Relaxed structures from a DFT study of a Si dangling bond (backed by three Si) near the interface of Si2N2O on Si(001)

They can include metastable forms and reference structures, such as a clean host or a free molecule. Learned potentials proposed many of the starting structures, and made any amorphous part.

A reaction's end (H8N50O25Si161), relaxed in HSE06:
244
Lattice="11.5491 0 0 0 11.5491 0 -0.0578 0.2343 28.0609" pbc="T T T"
O 7.313 7.502 0.096
N 11.366 0.224 0.179
N 3.502 3.329 0.378
Si 9.503 3.975 0.738
Si 10.36 7.81 0.699
Si 6.386 11.5 0.759
Si 1.427 0.311 0.91
Si 5.087 3.717 0.947
Si 5.851 7.627 0.853
Si 1.247 7.754 0.877
Si 9.801 0.065 1.06
Si 2.075 4.028 1.152
Si 1.877 9.766 2.026
Si 9.637 5.968 2.055
Si 5.924 9.614 2.137
Si 5.812 1.852 2.159
Si 9.52 2.082 2.223
Si 5.576 5.722 2.205
Si 9.782 9.563 2.209
Si 1.897 6.002 2.349
Si 1.669 2.083 2.408
Si 7.664 5.818 3.427
Si 3.856 9.74 3.393
Si 3.787 1.913 3.507
Si 7.809 9.617 3.544
Si 7.648 1.982 3.606
Si 11.454 5.771 3.577
Si 0.08 9.728 3.601
Si 11.352 2.024 3.733
Si 3.796 5.928 3.685
Si 3.829 3.885 4.872
Si 7.675 3.948 4.888
Si 7.678 7.704 4.898
Si 11.527 7.75 4.902
Si 3.852 7.884 4.926
Si 3.819 11.582 4.893
Si 7.703 11.565 4.906
Si 11.509 0.057 5
Si 11.473 3.942 5.029
Si 5.757 0.055 6.249
Si 5.745 3.933 6.242
Si 1.915 0.067 6.296
Si 1.918 3.882 6.265
Si 9.545 3.931 6.328
Si 9.601 7.746 6.285
Si 1.906 7.778 6.272
Si 5.767 7.8 6.291
Si 9.582 11.588 6.33
Si 5.762 2.005 7.602
Si 1.931 5.817 7.605
Si 5.736 5.838 7.629
Si 1.921 1.991 7.65
Si 9.578 1.991 7.658
Si 9.583 5.837 7.679
Si 1.892 9.692 7.652
Si 5.76 9.719 7.658
Si 9.574 9.668 7.678
Si 3.848 2.018 8.987
Si 7.656 2.001 9.009
Si 11.527 1.997 8.99
Si 0.005 5.795 8.976
Si 3.819 5.812 9.003
Si 7.649 5.828 9.021
Si 3.825 9.712 9.012
Si 7.656 9.717 9.048
Si 11.525 9.686 9.017
Si 0.003 7.717 10.315
Si 3.823 7.75 10.321
Si -0.021 0.09 10.358
Si 3.836 0.122 10.359
Si 7.659 0.114 10.402
Si -0.009 3.895 10.392
Si 3.817 3.901 10.409
Si 7.66 3.898 10.408
Si 7.643 7.76 10.352
Si 9.613 7.724 11.629
Si 9.613 0.102 11.723
Si 1.911 0.161 11.715
Si 5.718 7.723 11.699
Si 1.917 7.754 11.685
Si 5.726 0.125 11.767
Si 1.893 3.895 11.807
Si 5.732 3.879 11.785
Si 9.611 3.889 11.759
Si 1.907 9.738 12.945
Si 9.626 9.651 12.941
Si 5.694 9.673 12.98
Si 5.745 5.815 13.106
Si 1.921 5.869 13.107
Si 9.574 5.857 13.053
Si 5.719 2.007 13.248
Si 9.656 1.977 13.173
Si 1.888 1.992 13.254
Si 7.668 9.541 14.196
Si 3.772 9.694 14.332
Si 0.002 9.822 14.273
Si 11.493 5.991 14.383
Si 7.732 1.938 14.521
Si 3.851 5.8 14.501
Si 7.674 5.778 14.459
Si 3.788 1.982 14.7
Si 11.516 2.035 14.686
Si 7.657 11.364 15.586
Si 3.774 7.802 15.715
Si 7.598 7.751 15.723
Si -0.02 7.997 15.664
Si 0.001 4.188 15.841
Si 7.815 3.892 15.892
Si 3.795 11.436 15.902
Si 11.441 11.487 15.937
Si 3.807 4.001 16.073
Si 9.553 8.224 16.902
Si 5.845 10.684 16.888
Si 1.854 7.864 17.082
Si 5.652 8.171 17.052
Si 5.895 3.666 17.221
Si 9.365 11.114 17.157
Si 9.731 4.426 17.303
Si 1.801 4.642 17.318
Si 1.832 11.098 17.258
O 9.29 0.998 17.997
N 1.693 6.3 18.024
N 1.91 9.443 17.983
N 9.102 9.589 18.044
N 6.085 2.19 18.254
H 10.052 3.356 18.268
O 5.33 7.256 18.419
O 1.503 3.494 18.474
Si 9.771 6.585 18.454
N 1.944 0.652 18.605
N 6.306 4.684 18.62
Si 6.157 0.493 18.717
N 8.264 7.157 19.087
Si 1.739 2.204 19.411
Si 5.505 5.972 19.417
Si 8.851 1.455 19.476
Si 6.642 3.254 19.498
Si 8.304 8.851 19.468
N 11.028 7.04 19.632
N 4.865 11.213 19.604
Si 3.323 0.34 19.71
Si 1.123 6.551 19.677
Si 1.667 9.452 19.688
N 7.497 0.48 19.867
H 7.913 6.679 19.91
O 6.825 9.393 19.936
N 3.378 2.048 19.962
N 8.245 3.013 19.952
N 4.113 5.128 19.992
O 0.091 9.65 20.035
N 2.114 7.905 20.337
O 10.126 1.173 20.435
N 2.536 10.624 20.614
Si 4.123 3.413 20.653
Si 10.852 8.393 20.708
O 5.713 3.113 20.838
N 1.353 5.307 20.778
O 6.26 6.476 20.828
Si 5.519 10.018 20.752
N 0.816 2.488 20.923
N 9.236 8.79 20.929
Si 3.007 5.471 21.24
N 4.732 8.6 21.44
Si 7.495 0.337 21.58
Si 10.854 2.073 21.573
Si 8.44 3.261 21.663
O 10.048 3.495 21.768
Si 1.354 3.892 21.781
Si 3.08 8.133 21.803
N 3.07 3.876 21.876
N 6.03 11.146 21.995
H 7.697 4.43 22.111
Si 5.906 7.452 22.107
O -0.035 8.17 22.177
Si 2.427 10.776 22.29
N 8.716 10.974 22.322
N 8.048 1.767 22.472
N 3.077 6.583 22.507
Si 8.686 9.29 22.465
N 7.176 8.47 22.739
O 1.091 11.45 22.838
O 3.621 11.705 22.769
N 2.571 9.25 22.987
Si 5.143 0.329 23.237
N 10.759 1.427 23.195
Si 9.157 0.717 23.369
N 5.168 2.038 23.408
H 6.028 2.562 23.372
N 0.8 4.241 23.419
N 5.387 6.404 23.481
H 6.807 8.79 23.633
Si 11.089 8.048 23.734
Si 0.82 1.107 23.886
O 7.944 6.032 23.859
N 10.522 6.476 23.93
N 9.734 9.118 23.903
N 2.196 2.149 23.974
Si 3.778 5.989 23.993
Si 3.861 2.624 24.305
N 3.487 4.333 24.449
Si 11.307 5.076 24.399
Si 6.535 5.992 24.63
Si 2.157 9.342 24.641
Si 1.878 3.714 24.699
Si 9.204 5.927 24.821
N 0.858 8.186 24.834
N 5.431 11.366 24.839
H 1.689 10.665 24.931
N 8.546 11.574 24.876
N 9.87 4.339 25.022
H 5.186 10.434 25.148
O 6.543 4.497 25.267
Si 9.237 10.037 25.262
O 0.544 0.741 25.445
N 3.201 6.814 25.393
N 0.726 5.468 25.817
O 6.484 7.16 25.764
O 3.401 9.321 25.753
Si 1.503 6.963 25.862
N 4.129 2.096 25.975
Si 5.409 0.994 26.08
O 8.112 9.228 26.139
N 6.872 1.959 26.198
O 8.933 6.689 26.226
Si 8.267 0.992 26.296
O 10.407 10.522 26.286
N 9.778 1.749 26.385
N 1.634 3.216 26.357
Si 9.758 3.456 26.473
Si 10.988 0.496 26.563
Si 6.883 3.647 26.627
Si 7.748 7.722 26.627
Si 3.506 7.96 26.656
Si 2.946 2.431 27.163
Si 0.807 4.41 27.262
N 8.374 3.914 27.382
N 1.957 7.643 27.384
O 5.405 11.678 27.476
O 5.787 4.223 27.615
N 10.789 4.014 27.703
O 4.683 8.035 27.722
O 2.442 1 27.802
H 8.164 10.641 27.758
N 8.135 11.648 27.96
